Relaxed structures from a DFT study of Pb on Si's site at the 30° Shockley partial in Si (Fd-3m)

They can include metastable forms and reference structures, such as a clean host or a free molecule. Learned potentials proposed many of the starting structures, and made any amorphous part.

The defect in the dipole's cell (PbSi575, charge +2), relaxed in r2SCAN:
576
Lattice="20.5541 -18.8822 0.9265 19.5229 18.8822 -0.7957 0 0 15.3992" pbc="T T T"
Si 11.992 9.027 -0.317
Si 27.565 9.83 -0.267
Si 16.498 5.887 -0.151
Si 25.382 6.671 -0.175
Si 25.361 9.022 -0.186
Si 14.234 9.799 -0.199
Si 14.263 12.163 -0.174
Si 16.549 3.53 -0.084
Si 23.225 3.529 -0.069
Si 23.171 5.883 -0.125
Si 18.723 6.665 -0.124
Si 18.705 9.023 -0.141
Si 20.928 9.805 -0.138
Si 20.939 12.163 -0.109
Si 16.502 12.946 -0.117
Si 23.157 12.95 -0.138
Si 23.196 15.308 -0.069
Si 21.016 2.74 -0.045
Si 16.568 15.307 -0.038
Si 18.808 16.104 -0.019
Si 12.376 -0.408 0.14
Si 18.91 -0.398 0.083
Si 14.549 0.39 0.069
Si 21.116 0.385 0.064
Si 12.421 -2.776 0.266
Si 25.75 -2.755 0.261
Si 28.084 -6.669 0.408
Si 10.287 -6.032 0.434
Si 10.282 -3.724 0.434
Si 30.321 -5.849 0.511
Si 30.321 -3.462 0.457
Si 8.046 -6.721 0.551
Si 5.878 -2.767 0.665
Si 32.595 -2.727 0.826
Si 5.958 -0.388 0.842
Si 3.792 0.413 0.937
Si 39.578 -0.413 1.072
Si 37.393 0.396 1.134
Si 4.068 2.767 1.165
Si 6.334 3.532 1.242
Si 32.821 -0.384 1.272
Si 6.379 5.896 1.322
Si 33.12 3.606 1.436
Si 33.136 5.947 1.484
Si 8.627 6.647 1.521
Si 28.688 6.748 1.628
Si 28.68 9.079 1.64
Si 10.876 9.835 1.582
Si 9.187 -0.621 1.711
Si 10.949 2.696 1.68
Si 30.909 2.88 1.663
Si 13.135 5.879 1.681
Si 26.5 5.902 1.743
Si 15.358 9.023 1.738
Si 24.251 9.801 1.747
Si 13.172 3.517 1.763
Si 26.544 3.546 1.797
Si 19.84 5.881 1.81
Si 15.367 6.662 1.76
Si 22.057 6.663 1.8
Si 22.036 9.018 1.785
Si 17.589 9.804 1.781
Si 17.609 12.165 1.811
Si 24.253 12.151 1.771
Si 19.837 12.95 1.824
Si 17.677 2.744 1.863
Si 24.344 2.745 1.859
Si 19.895 3.525 1.869
Si 19.894 15.309 1.901
Si 22.117 16.107 1.879
Si 15.592 -0.398 2.043
Si 22.251 -0.403 1.99
Si 28.825 -0.385 1.962
Si 11.245 0.371 2.038
Si 17.798 0.39 2.005
Si 24.449 0.389 1.962
Si 17.973 -16.116 2.103
Si 20.195 -15.319 2.08
Si 20.174 -3.537 2.117
Si 15.724 -2.752 2.13
Si 22.391 -2.757 2.124
Si 20.246 -12.961 2.158
Si 15.824 -12.158 2.209
Si 22.474 -12.179 2.172
Si 15.823 -9.808 2.235
Si 22.489 -9.818 2.202
Si 18.039 -9.028 2.198
Si 24.721 -9.042 2.249
Si 18.014 -6.673 2.184
Si 24.708 -6.68 2.227
Si 13.57 -5.902 2.245
Si 20.232 -5.893 2.175
Si 13.524 -3.549 2.193
Si 26.898 -3.532 2.225
Si 26.939 -5.895 2.306
Si 9.169 -2.879 2.325
Si 29.123 -2.711 2.311
Si 30.889 0.615 2.257
Si 29.201 -9.854 2.406
Si 11.387 -9.059 2.352
Si 11.373 -6.722 2.372
Si 31.45 -6.666 2.467
Si 6.94 -5.95 2.494
Si 6.96 -3.612 2.541
Si 33.699 -5.912 2.661
Si 33.745 -3.546 2.736
Si 7.261 0.371 2.692
Si 36.014 -2.778 2.813
Si 2.733 -0.407 2.857
Si 0.545 0.399 2.914
Si 36.296 -0.424 3.034
Si 34.127 0.379 3.122
Si 7.48 2.709 3.151
Si 34.202 2.76 3.312
Si 32.029 6.716 3.428
Si 9.749 3.435 3.537
Si 9.753 5.825 3.479
Si 29.786 6.031 3.548
Si 11.993 9.027 3.534
Si 29.793 3.721 3.552
Si 11.988 6.647 3.58
Si 14.231 9.808 3.649
Si 27.574 9.828 3.589
Si 14.315 2.738 3.729
Si 27.653 2.769 3.721
Si 16.493 5.881 3.7
Si 23.177 5.885 3.724
Si 18.719 6.663 3.727
Si 25.387 6.678 3.675
Si 18.705 9.022 3.709
Si 25.364 9.029 3.664
Si 20.929 9.806 3.712
Si 14.253 12.177 3.672
Si 20.946 12.165 3.739
Si 16.495 12.949 3.736
Si 23.167 12.951 3.711
Si 21.021 2.742 3.804
Si 16.542 3.523 3.769
Si 23.23 3.53 3.78
Si 16.552 15.31 3.815
Si 23.22 15.311 3.777
Si 18.79 16.104 3.833
Si 18.943 -0.397 3.924
Si 25.521 -0.401 3.92
Si 21.144 0.387 3.907
Si 27.696 0.401 3.856
Si 21.283 -16.114 4.001
Si 16.885 -15.317 4.047
Si 23.522 -15.32 4.022
Si 19.053 -2.752 4.031
Si 12.223 -0.426 4.047
Si 14.436 0.388 3.95
Si 16.92 -12.959 4.117
Si 23.581 -12.96 4.101
Si 19.139 -12.173 4.09
Si 19.147 -9.815 4.12
Si 21.371 -9.035 4.123
Si 21.351 -6.677 4.108
Si 16.902 -5.893 4.109
Si 23.577 -5.9 4.136
Si 16.845 -3.539 4.055
Si 23.523 -3.542 4.07
Si 12.414 -2.771 4.124
Si 25.744 -2.749 4.113
Si 25.821 -12.186 4.164
Si 12.508 -9.833 4.247
Si 25.846 -9.819 4.187
Si 14.713 -9.029 4.168
Si 14.691 -6.679 4.158
Si 28.086 -9.041 4.303
Si 28.093 -6.662 4.256
Si 10.243 -5.909 4.292
Si 10.223 -3.549 4.298
Si 30.345 -3.457 4.294
Si 8.04 -6.711 4.407
Si 30.332 -5.845 4.353
Si 5.92 -2.786 4.507
Si 6.142 -0.426 4.63
Si 32.631 -2.739 4.657
Si 3.937 0.395 4.741
Si 30.936 0.612 4.723
Si 39.506 -0.41 4.949
Si 32.991 -0.409 5.019
Si 37.312 0.394 5.014
Si 4.089 2.758 5.005
Si 6.349 3.523 5.076
Si 6.388 5.891 5.162
Si 33.136 3.61 5.257
Si 33.141 5.948 5.33
Si 30.934 2.866 5.38
Si 8.633 6.647 5.366
Si 10.876 9.84 5.432
Si 10.921 2.683 5.546
Si 13.125 5.869 5.535
Si 28.692 6.734 5.505
Si 28.683 9.069 5.503
Si 13.157 3.502 5.618
Si 26.54 3.548 5.644
Si 26.497 5.902 5.596
Si 15.36 6.656 5.608
Si 22.058 6.664 5.648
Si 15.356 9.019 5.582
Si 22.034 9.018 5.635
Si 17.588 9.801 5.63
Si 24.249 9.799 5.599
Si 24.248 12.149 5.627
Si 28.988 -0.36 5.705
Si 17.681 2.745 5.711
Si 24.341 2.746 5.712
Si 19.897 3.527 5.718
Si 19.841 5.882 5.658
Si 17.611 12.162 5.656
Si 19.84 12.949 5.67
Si 19.899 15.308 5.741
Si 22.125 16.109 5.717
Si 15.624 -0.399 5.849
Si 17.819 0.391 5.828
Si 24.432 0.39 5.834
Si 20.185 -15.319 5.936
Si 22.237 -0.403 5.856
Si 17.96 -16.118 5.959
Si 20.24 -12.96 6.01
Si 22.469 -12.174 6.024
Si 18.04 -9.027 6.049
Si 18.013 -6.672 6.037
Si 20.231 -5.893 6.026
Si 13.53 -3.554 6.042
Si 20.173 -3.537 5.968
Si 15.728 -2.754 5.972
Si 22.389 -2.757 5.975
Si 11.089 0.353 5.987
Si 15.828 -12.156 6.054
Si 15.824 -9.806 6.085
Si 22.49 -9.813 6.052
Si 24.723 -9.034 6.099
Si 24.717 -6.67 6.075
Si 13.574 -5.907 6.087
Si 26.919 -3.512 6.069
Si 29.157 -2.693 6.142
Si 11.387 -9.065 6.175
Si 11.376 -6.728 6.172
Si 26.951 -5.88 6.152
Si 29.203 -9.853 6.253
Si 31.447 -6.661 6.319
Si 9.143 -2.868 6.303
Si 6.931 -5.948 6.352
Si 6.942 -3.613 6.423
Si 33.694 -5.907 6.517
Si 33.737 -3.54 6.599
Si 2.792 -0.405 6.648
Si 7.094 0.4 6.646
Si 35.999 -2.771 6.672
Si 0.6 0.399 6.714
Si 36.18 -0.408 6.922
Si 9.143 -0.617 6.959
Si 33.978 0.413 7.019
Si 7.451 2.728 7.021
Si 34.166 2.777 7.167
Si 9.746 5.831 7.333
Si 32.03 6.718 7.275
Si 9.733 3.444 7.394
Si 29.845 3.568 7.373
Si 29.824 5.923 7.382
Si 11.983 6.649 7.431
Si 11.992 9.028 7.383
Si 27.563 9.835 7.431
Si 16.497 5.888 7.549
Si 25.382 6.67 7.526
Si 25.361 9.021 7.514
Si 14.234 9.8 7.494
Si 14.262 12.165 7.513
Si 27.83 0.415 7.635
Si 14.328 2.738 7.576
Si 27.661 2.764 7.561
Si 16.548 3.531 7.616
Si 23.226 3.53 7.631
Si 23.17 5.884 7.575
Si 18.723 6.666 7.577
Si 18.704 9.024 7.56
Si 20.927 9.806 7.563
Si 20.938 12.164 7.592
Si 16.501 12.947 7.58
Si 23.156 12.951 7.563
Si 23.195 15.309 7.632
Si 25.619 -0.397 7.729
Si 21.017 2.741 7.655
Si 16.565 15.307 7.656
Si 18.805 16.105 7.676
Si 21.294 -16.115 7.843
Si 12.375 -0.408 7.841
Si 18.906 -0.398 7.782
Si 14.547 0.391 7.77
Si 21.111 0.385 7.761
Si 16.865 -15.319 7.9
Si 23.532 -15.322 7.861
Si 23.586 -12.962 7.944
Si 19.134 -12.175 7.941
Si 16.837 -3.536 7.906
Si 23.531 -3.536 7.916
Si 19.046 -2.753 7.881
Si 16.912 -12.96 7.968
Si 25.827 -12.192 8.008
Si 19.148 -9.816 7.97
Si 25.848 -9.823 8.033
Si 14.708 -9.032 8.018
Si 21.372 -9.034 7.973
Si 14.681 -6.681 8.011
Si 21.356 -6.675 7.956
Si 16.892 -5.892 7.96
Si 23.583 -5.895 7.984
Si 12.421 -2.775 7.966
Si 25.757 -2.747 7.956
Si 12.493 -9.818 8.097
Si 28.09 -6.661 8.106
Si 10.287 -6.031 8.134
Si 10.282 -3.723 8.134
Si 30.333 -3.449 8.149
Si 28.086 -9.041 8.151
Si 30.326 -5.84 8.206
Si 8.044 -6.717 8.251
Si 5.876 -2.766 8.366
Si 32.608 -2.733 8.524
Si 5.957 -0.386 8.543
Si 3.791 0.414 8.637
Si 39.576 -0.411 8.756
Si 37.391 0.397 8.803
Si 32.854 -0.392 8.938
Si 4.067 2.767 8.864
Si 6.334 3.533 8.941
Si 6.379 5.896 9.021
Si 33.12 3.607 9.131
Si 33.136 5.947 9.183
Si 8.627 6.648 9.22
Si 30.906 2.889 9.332
Si 28.694 6.736 9.302
Si 28.683 9.07 9.327
Si 10.875 9.839 9.282
Si 9.186 -0.621 9.414
Si 10.949 2.697 9.381
Si 13.134 5.88 9.381
Si 26.505 5.895 9.44
Si 15.356 9.027 9.436
Si 24.251 9.801 9.447
Si 13.172 3.518 9.463
Si 26.554 3.538 9.496
Si 19.84 5.881 9.51
Si 15.366 6.665 9.459
Si 22.058 6.663 9.5
Si 22.036 9.018 9.485
Si 17.587 9.806 9.481
Si 17.606 12.167 9.51
Si 24.252 12.151 9.471
Si 19.834 12.952 9.524
Si 28.828 -0.386 9.63
Si 24.461 0.388 9.634
Si 17.677 2.744 9.563
Si 24.35 2.744 9.555
Si 19.895 3.525 9.569
Si 19.889 15.311 9.599
Si 22.113 16.108 9.578
Si 15.592 -0.398 9.743
Si 22.259 -0.403 9.676
Si 11.245 0.371 9.739
Si 17.798 0.39 9.705
Si 17.968 -16.116 9.8
Si 20.192 -15.319 9.779
Si 20.175 -3.536 9.814
Si 15.724 -2.753 9.829
Si 22.393 -2.757 9.819
Si 30.902 0.61 9.777
Si 20.245 -12.961 9.856
Si 15.824 -12.158 9.907
Si 22.473 -12.178 9.87
Si 15.823 -9.807 9.933
Si 22.49 -9.817 9.901
Si 18.039 -9.027 9.896
Si 24.722 -9.041 9.947
Si 18.015 -6.673 9.882
Si 24.711 -6.678 9.925
Si 13.57 -5.903 9.944
Si 20.233 -5.893 9.872
Si 13.524 -3.549 9.893
Si 26.903 -3.527 9.921
Si 11.388 -9.062 10.049
Si 26.942 -5.891 10.004
Si 9.169 -2.88 10.025
Si 29.129 -2.707 10.003
Si 29.201 -9.853 10.104
Si 11.374 -6.724 10.07
Si 31.449 -6.661 10.166
Si 6.94 -5.951 10.195
Si 6.96 -3.612 10.242
Si 33.704 -5.927 10.354
Si 33.759 -3.569 10.427
Si 7.258 0.371 10.393
Si 36.019 -2.776 10.511
Si 2.724 -0.405 10.555
Si 0.533 0.399 10.609
Si 36.325 -0.421 10.711
Si 34.163 0.38 10.791
Si 7.479 2.71 10.851
Si 34.192 2.761 11.016
Si 32.03 6.716 11.127
Si 9.748 3.436 11.237
Si 29.79 3.73 11.234
Si 9.753 5.826 11.178
Si 29.781 6.038 11.232
Si 11.992 9.029 11.233
Si 11.987 6.649 11.279
Si 14.231 9.807 11.35
Si 27.579 9.818 11.282
Si 14.315 2.737 11.429
Si 27.658 2.757 11.427
Si 16.493 5.883 11.399
Si 23.181 5.882 11.422
Si 18.719 6.663 11.427
Si 25.393 6.674 11.371
Si 18.705 9.022 11.408
Si 25.367 9.026 11.362
Si 20.928 9.806 11.412
Si 14.253 12.176 11.375
Si 20.944 12.166 11.439
Si 16.493 12.951 11.437
Si 23.165 12.952 11.41
Si 27.679 0.382 11.537
Si 21.024 2.741 11.502
Si 16.542 3.524 11.468
Si 23.234 3.526 11.477
Si 16.55 15.312 11.519
Si 23.218 15.311 11.476
Si 18.788 16.105 11.535
Si 18.95 -0.396 11.621
Si 25.503 -0.407 11.602
Si 21.155 0.387 11.6
Si 21.28 -16.115 11.699
Si 16.878 -15.318 11.747
Si 23.52 -15.321 11.721
Si 19.056 -2.751 11.729
Si 12.224 -0.426 11.747
Si 14.437 0.387 11.65
Si 16.921 -12.957 11.816
Si 23.579 -12.961 11.8
Si 19.14 -12.174 11.788
Si 19.147 -9.815 11.818
Si 21.37 -9.037 11.822
Si 21.349 -6.678 11.806
Si 16.903 -5.892 11.808
Si 23.574 -5.904 11.834
Si 16.846 -3.538 11.754
Si 23.52 -3.546 11.766
Si 12.414 -2.772 11.823
Si 25.74 -2.756 11.808
Si 25.821 -12.187 11.863
Si 12.508 -9.833 11.945
Si 25.845 -9.82 11.885
Si 14.715 -9.027 11.867
Si 14.692 -6.677 11.857
Si 28.086 -9.041 12.002
Si 28.092 -6.661 11.955
Si 10.244 -5.912 11.991
Si 10.223 -3.551 11.997
Si 30.343 -3.443 11.997
Si 8.043 -6.719 12.104
Si 30.332 -5.837 12.055
Si 5.919 -2.787 12.207
Si 6.137 -0.426 12.33
Si 32.661 -2.793 12.36
Si 3.929 0.395 12.441
Pb 30.962 0.565 12.504
Si 33.252 -0.539 12.726
Si 39.499 -0.408 12.652
Si 37.304 0.392 12.718
Si 4.087 2.758 12.704
Si 6.348 3.523 12.775
Si 6.387 5.89 12.862
Si 33.159 3.653 12.967
Si 33.163 5.981 13.032
Si 30.931 3.068 13.131
Si 8.632 6.646 13.065
Si 10.874 9.839 13.132
Si 10.921 2.683 13.245
Si 13.125 5.869 13.234
Si 28.696 6.727 13.205
Si 28.685 9.063 13.202
Si 13.157 3.502 13.317
Si 26.54 3.546 13.342
Si 26.499 5.901 13.296
Si 15.36 6.657 13.309
Si 22.06 6.662 13.345
Si 15.355 9.02 13.284
Si 22.036 9.017 13.333
Si 17.587 9.801 13.33
Si 24.251 9.798 13.296
Si 24.249 12.148 13.325
Si 17.682 2.745 13.409
Si 24.342 2.744 13.412
Si 19.899 3.525 13.416
Si 19.843 5.881 13.357
Si 17.61 12.163 13.356
Si 19.839 12.95 13.37
Si 19.898 15.309 13.442
Si 22.124 16.109 13.417
Si 28.78 -0.462 13.474
Si 15.628 -0.399 13.548
Si 17.825 0.391 13.526
Si 24.439 0.388 13.534
Si 20.181 -15.322 13.635
Si 22.242 -0.402 13.556
Si 17.956 -16.12 13.658
Si 20.237 -12.963 13.709
Si 22.465 -12.18 13.724
Si 18.047 -9.018 13.748
Si 18.017 -6.666 13.737
Si 20.234 -5.89 13.726
Si 13.531 -3.554 13.741
Si 20.175 -3.534 13.667
Si 15.729 -2.754 13.671
Si 22.392 -2.756 13.674
Si 11.09 0.352 13.686
Si 15.845 -12.134 13.754
Si 15.833 -9.789 13.785
Si 22.483 -9.821 13.752
Si 24.715 -9.048 13.799
Si 24.701 -6.689 13.774
Si 13.575 -5.907 13.786
Si 26.887 -3.555 13.771
Si 11.388 -9.066 13.875
Si 11.377 -6.729 13.871
Si 26.931 -5.912 13.852
Si 29.115 -2.758 13.856
Si 29.202 -9.854 13.953
Si 31.445 -6.661 14.021
Si 6.934 -5.953 14.049
Si 9.143 -2.87 14.002
Si 6.942 -3.616 14.121
Si 33.695 -5.92 14.229
Si 33.744 -3.558 14.318
Si 7.093 0.4 14.344
Si 36.001 -2.771 14.38
Si 2.786 -0.404 14.351
Si 0.591 0.399 14.42
Si 9.143 -0.618 14.656
Si 36.199 -0.41 14.654
Si 7.45 2.728 14.72
Si 34 0.407 14.76
Si 34.166 2.778 14.87
Si 9.745 5.831 15.032
Si 32.032 6.724 14.978
Si 9.733 3.444 15.093
Si 29.826 3.604 15.129
Si 29.815 5.951 15.112
Si 11.983 6.648 15.13
Si 14.328 2.737 15.274
Si 27.65 2.769 15.265
Si 27.78 0.418 15.394
Si 21.292 -16.115 15.542
Si 25.586 -0.402 15.459
Si 16.866 -15.32 15.602
Si 23.53 -15.324 15.561
Si 23.584 -12.964 15.644
Si 19.135 -12.176 15.642
Si 16.838 -3.535 15.606
Si 23.525 -3.541 15.618
Si 19.048 -2.752 15.581
Si 16.914 -12.959 15.669
Si 25.826 -12.195 15.708
Si 19.147 -9.816 15.67
Si 25.845 -9.827 15.734
Si 14.709 -9.029 15.719
Si 21.371 -9.036 15.674
Si 14.682 -6.679 15.711
Si 21.353 -6.677 15.657
Si 16.894 -5.89 15.66
Si 23.579 -5.9 15.685
Si 12.494 -9.813 15.798
Si 28.083 -9.047 15.852
